Relaxed surfaces of Cu2Al2Te3Se (C2)

Miller indices refer to the conventional cell with roughly a = 13.2 Å, b = 6.0 Å, c = 6.0 Å, beta = 116.5°. A slab's termination, or an adsorbate's site, needn't be the most stable one. Unless it was free, the lattice is the bulk crystal's, which may come from another functional.

A (110) slab (6 Al, 6 Cu, 3 Se and 9 Te atoms), relaxed in r2SCAN+rVV10 with the first 10 atoms held:
24
Lattice="5.9082 0 0 -2.9071 6.5579 0 0 0 29.3407" pbc="T T F"
Te 3.001 1.93 11.669
Cu 1.633 6.553 12.401
Te 0.127 4.558 12.954
Cu 1.462 2.493 13.659
Se 0.047 0.618 14.272
Al -1.467 5.284 14.893
Te 2.968 3.236 15.592
Al 4.562 1.245 16.162
Te 0.094 5.832 16.94
Cu 1.633 3.897 17.671
Te 2.622 0.669 7.265
Cu 4.409 1.995 8.227
Cu 1.085 5.719 8.713
Se 0.145 3.363 9.066
Al 1.567 1.39 9.512
Te 3.006 5.944 10.308
Al -1.356 3.895 10.899
Te 0.119 1.883 18.233
Cu -1.306 6.473 19.012
Se 3.16 4.536 19.433
Al 4.425 2.564 20.214
Al 1.193 4.948 20.681
Te 2.913 0.619 21.093
Te 0.1 3.202 22.144

A (101) slab (10 Al, 10 Cu, 5 Se and 15 Te atoms), relaxed in r2SCAN+rVV10 with the first 8 atoms held:
40
Lattice="5.902 0 0 0 16.5712 0 0 0 22.8096" pbc="T T F"
Cu 0.005 6.281 11.306
Se 4.347 0.073 11.405
Al 5.752 2.055 11.392
Te 4.348 4.258 11.443
Te 4.383 8.359 11.405
Te 4.348 12.459 11.367
Al 5.752 14.662 11.418
Cu 0.005 10.436 11.504
Te 4.135 0.096 6.833
Se 4.316 12.619 7.008
Te 4.209 4.314 7.078
Te 4.241 8.468 7.159
Cu 5.248 2.127 7.823
Al 5.234 14.668 7.831
Cu 5.393 6.342 7.959
Al 5.051 10.71 8.19
Cu 3.111 12.421 9.116
Cu 3.206 0.059 9.22
Al 2.827 4.264 9.205
Te 1.413 2.033 9.282
Al 2.783 8.184 9.287
Te 1.456 14.561 9.312
Se 1.391 6.252 9.35
Te 1.44 10.475 9.38
Te 1.44 6.243 13.43
Te 1.456 2.157 13.497
Al 2.783 8.533 13.523
Se 1.391 10.466 13.459
Te 1.413 14.685 13.527
Cu 3.206 0.088 13.59
Al 2.827 12.454 13.605
Cu 3.111 4.297 13.694
Al 5.051 6.008 14.62
Cu 5.393 10.375 14.851
Al 5.234 2.049 14.978
Cu 5.248 14.591 14.987
Te 4.241 8.249 15.651
Te 4.209 12.403 15.731
Se 4.316 4.099 15.802
Te 4.135 0.05 15.977

A (110) slab (6 Al, 6 Cu, 3 Se and 9 Te atoms), relaxed in r2SCAN+rVV10 with the first 10 atoms held:
24
Lattice="5.9082 0 0 -2.9071 6.5579 0 0 0 29.459" pbc="T T F"
Cu 1.462 5.149 11.788
Se 0.047 3.274 12.401
Al 1.44 1.382 13.021
Te 2.968 5.891 13.72
Al -1.346 3.901 14.29
Te 3.001 1.93 15.068
Cu 1.633 6.553 15.8
Te 0.127 4.558 16.353
Cu 1.462 2.493 17.058
Se 0.047 0.618 17.671
Se 0.045 5.878 7.279
Te -0.115 1.893 8.18
Al 1.007 4.159 8.474
Al 1.545 0.061 9.012
Te 3.101 4.557 9.9
Cu 4.692 2.585 10.404
Te 3.039 0.686 11.083
Al -1.478 5.294 18.285
Te 3.022 3.164 18.969
Al 4.71 1.235 19.695
Te 0.205 5.744 20.266
Cu 1.16 3.301 20.629
Cu 1.463 0.75 21.161
Te -0.401 1.976 22.06

A (11-1) slab (6 Al, 6 Cu, 3 Se and 9 Te atoms), relaxed in r2SCAN+rVV10 with the first 8 atoms held:
24
Lattice="7.1734 0 0 -2.3511 6.818 0 0 0 24.8104" pbc="T T F"
Cu 1.801 0.054 11.313
Se 1.805 2.481 11.305
Al 4.099 3.282 11.307
Te 4.231 5.911 11.331
Al 0.667 3.295 13.292
Te 5.375 2.441 13.434
Te 0.664 5.913 13.353
Cu 3.092 6.701 13.505
Te 1.766 2.66 6.753
Se 4.194 6.063 7.21
Cu 3.813 3.745 7.708
Al 1.349 0.44 7.873
Cu 0.821 3.005 9.104
Te 5.429 2.51 9.198
Te 0.575 5.738 9.248
Al 2.979 6.716 9.15
Te 1.872 2.448 15.438
Se 4.221 5.736 15.464
Al -0.704 6.636 15.496
Cu 4.399 3.095 15.729
Al 5.088 0.335 16.701
Cu 0.203 3.559 16.935
Te 0.604 5.952 17.633
Te 5.403 2.487 17.984

A (001) slab (6 Al, 6 Cu, 3 Se and 9 Te atoms), relaxed in r2SCAN+rVV10 with the first 10 atoms held:
24
Lattice="5.902 0 0 2.951 6.5383 0 0 0 29.6198" pbc="T T F"
Cu 5.907 4.564 11.906
Te 4.348 6.525 12.422
Al 2.801 2.058 13.174
Se 7.298 3.94 13.795
Al 2.801 5.823 14.415
Te 4.348 1.356 15.167
Cu 5.907 3.317 15.684
Te 4.383 5.254 16.441
Cu 2.956 0.653 17.198
Te 1.397 2.613 17.714
Te 4.267 3.963 7.076
Se 1.33 1.405 8.377
Al 5.226 5.802 8.519
Al 2.831 3.161 9.062
Te 7.343 5.272 9.906
Cu 5.987 0.709 10.322
Te 4.382 2.616 11.143
Al 2.833 4.654 18.478
Se 4.404 0.058 19.03
Al 5.839 1.895 19.8
Te 4.482 4.081 20.451
Cu 2.633 0.015 20.569
Cu 2.765 2.543 21.255
Te 0.968 1.153 22.06

A (20-1) slab (6 Al, 6 Cu, 3 Se and 9 Te atoms), relaxed in r2SCAN+rVV10 with the first 10 atoms held:
24
Lattice="5.902 0 0 2.951 6.5806 0 0 0 29.3927" pbc="T T F"
Te 7.298 5.288 11.747
Cu 5.907 3.237 12.388
Se 1.396 1.347 13.009
Cu 2.956 6.038 13.63
Te 4.348 3.987 14.271
Al 2.801 1.967 14.892
Te 4.383 0 15.638
Al 5.752 4.614 16.384
Te 1.397 2.593 17.005
Cu 5.907 0.543 17.646
Se 1.784 3.913 7.519
Cu 6.018 5.237 8.235
Cu 6.216 2.615 8.778
Te 1.297 0.164 8.992
Al 2.719 4.653 9.557
Te 4.334 2.719 10.418
Al 2.777 0.699 11.11
Se 4.357 5.223 18.27
Cu 2.903 3.394 18.929
Te 4.243 1.254 19.459
Al 5.734 5.734 20.225
Al 6.25 1.658 20.974
Te 7.431 3.924 21.046
Te 4.366 6.396 22.309

A (210) slab (10 Al, 10 Cu, 5 Se and 15 Te atoms), relaxed in r2SCAN+rVV10 with the first 8 atoms held:
40
Lattice="5.9082 0 0 0.0939 16.629 0 0 0 22.7681" pbc="T T F"
Al 1.655 11.444 11.287
Se 0.047 1.039 11.375
Cu 1.462 3.012 11.388
Te 0.127 5.194 11.373
Te 0.094 9.328 11.401
Te 5.969 13.513 11.378
Al 1.534 15.678 11.364
Cu 1.633 7.261 11.481
Te 5.837 1.057 6.885
Te 5.848 13.4 6.915
Te 5.814 9.362 6.988
Se 5.84 5.064 7.292
Cu 0.874 7.192 7.776
Al 1.043 15.465 7.776
Cu 1.149 11.384 7.886
Al 0.965 3.086 8.067
Al 4.49 9.486 9.149
Cu 4.746 1.011 9.246
Cu 4.618 13.399 9.173
Al 4.498 5.324 9.253
Te 2.91 7.352 9.254
Se 3.058 11.464 9.311
Te 3.135 15.592 9.276
Te 3.126 3.049 9.414
Al 4.374 5.199 13.442
Se 3.162 7.327 13.35
Al 4.625 0.983 13.513
Te 2.948 3.05 13.457
Te 3.115 11.407 13.47
Te 3.133 15.491 13.459
Cu 4.681 9.225 13.606
Cu 4.846 13.414 13.687
Al 0.98 7.526 14.294
Al 0.892 11.767 14.805
Cu 0.942 3.159 14.957
Cu 1.092 15.542 14.959
Te 5.906 5.438 15.513
Te 5.804 1.042 15.757
Te 0.115 9.471 15.787
Se 5.917 13.618 15.81
